Relaxed structures: GaAs/GaAs0.9375P0.0625 on In0.125Al0.875As(001)

Each layer is strained to the substrate's lattice, and an alloy is one quasirandom cell.

Bulk GaAs0.9375P0.0625, strained in its (001) plane (GaAs0.9375P0.0625), relaxed in r2SCAN+rVV10:
{"group": "P-4m2", "cell": {"a": 8.086, "c": 11.135}, "sites": [["As", "1a", 0, 0, 0], ["As", "1b", 0.5, 0.5, 0], ["As", "1c", 0.5, 0.5, 0.5], ["As", "2g", 0, 0.5, 0.0001], ["As", "2g", 0, 0.5, 0.5001], ["As", "8l", 0.2489, 0.2491, 0.7489], ["Ga", "4j", 0, 0.2443, 0.6214], ["Ga", "4j", 0, 0.2499, 0.1252], ["Ga", "4k", 0.2491, 0.5, 0.8741], ["Ga", "4k", 0.2497, 0.5, 0.3749], ["P", "1d", 0, 0, 0.5]]}

A superlattice of the two layers (47 As, 48 Ga and 1 P atoms), relaxed in r2SCAN:
96
Lattice="8.0865 0 0 0 8.0865 0 0 0 33.4683" pbc="T T T"
Ga 0 0.004 0.695
Ga 4.043 0 0.701
Ga 0 4.039 0.695
Ga 4.043 4.043 0.701
As 2.02 0.002 2.094
As 6.066 0.002 2.094
As 2.02 4.041 2.094
As 6.066 4.041 2.094
Ga 2.021 2.022 3.491
Ga 6.065 2.022 3.491
Ga 2.02 6.065 3.489
Ga 6.066 6.065 3.489
As 0 2.022 4.887
As 4.043 2.022 4.886
As 0 6.065 4.886
As 4.043 6.065 4.883
Ga 0 0 6.282
Ga 4.043 0 6.281
Ga 0 4.043 6.282
Ga 4.043 4.044 6.281
As 2.022 0 7.677
As 6.064 0 7.677
As 2.022 4.044 7.677
As 6.064 4.044 7.677
Ga 2.022 2.022 9.073
Ga 6.064 2.022 9.073
Ga 2.022 6.065 9.073
Ga 6.065 6.065 9.073
As 0 2.022 10.468
As 4.043 2.022 10.47
As 0 6.065 10.47
As 4.043 6.065 10.47
Ga 0 0.001 11.865
Ga 4.043 0 11.866
Ga 0 4.043 11.865
Ga 4.043 4.044 11.866
As 2.022 0.001 13.263
As 6.065 0.001 13.263
As 2.022 4.043 13.263
As 6.065 4.043 13.263
Ga 2.023 2.022 14.662
Ga 6.064 2.022 14.662
Ga 2.019 6.065 14.658
Ga 6.067 6.065 14.658
As 0 2.022 16.057
As 4.043 2.022 16.059
As 0 6.065 16.058
As 4.043 6.065 16.057
Ga 0 0.001 17.456
Ga 0 4.042 17.456
Ga 4.043 4.044 17.456
Ga 4.043 8.085 17.456
As 2.02 0.002 18.854
As 6.067 0.002 18.854
As 2.02 4.041 18.854
As 6.067 4.041 18.854
Ga 2.02 6.065 20.247
Ga 6.067 6.065 20.247
Ga 2.017 2.022 20.256
Ga 6.069 2.022 20.256
As 4.043 2.022 21.643
As 0 6.065 21.646
As 4.043 6.065 21.639
As 0 2.022 21.667
Ga 4.043 4.044 23.035
Ga 4.043 8.085 23.035
Ga 0 4.054 23.057
Ga 0 8.075 23.057
As 2.032 4.053 24.442
As 6.055 4.053 24.442
As 2.032 8.077 24.442
As 6.055 8.077 24.442
Ga 2.026 2.022 25.818
Ga 6.061 2.022 25.818
Ga 2.07 6.065 25.858
Ga 6.017 6.065 25.858
As 0 2.022 27.208
As 4.043 2.022 27.213
As 0 6.065 27.207
P 4.043 6.065 27.212
Ga 0 4.046 28.598
Ga 4.043 4.09 28.564
Ga 4.043 8.04 28.564
Ga 0 8.084 28.598
As 2.03 4.052 29.978
As 6.057 4.052 29.978
As 2.03 8.078 29.978
As 6.057 8.078 29.978
Ga 2.032 2.022 31.367
Ga 6.054 2.022 31.367
Ga 2.021 6.065 31.382
Ga 6.065 6.065 31.382
As 0 2.022 32.755
As 4.043 2.022 32.775
As 0 6.065 32.776
As 4.043 6.065 32.777
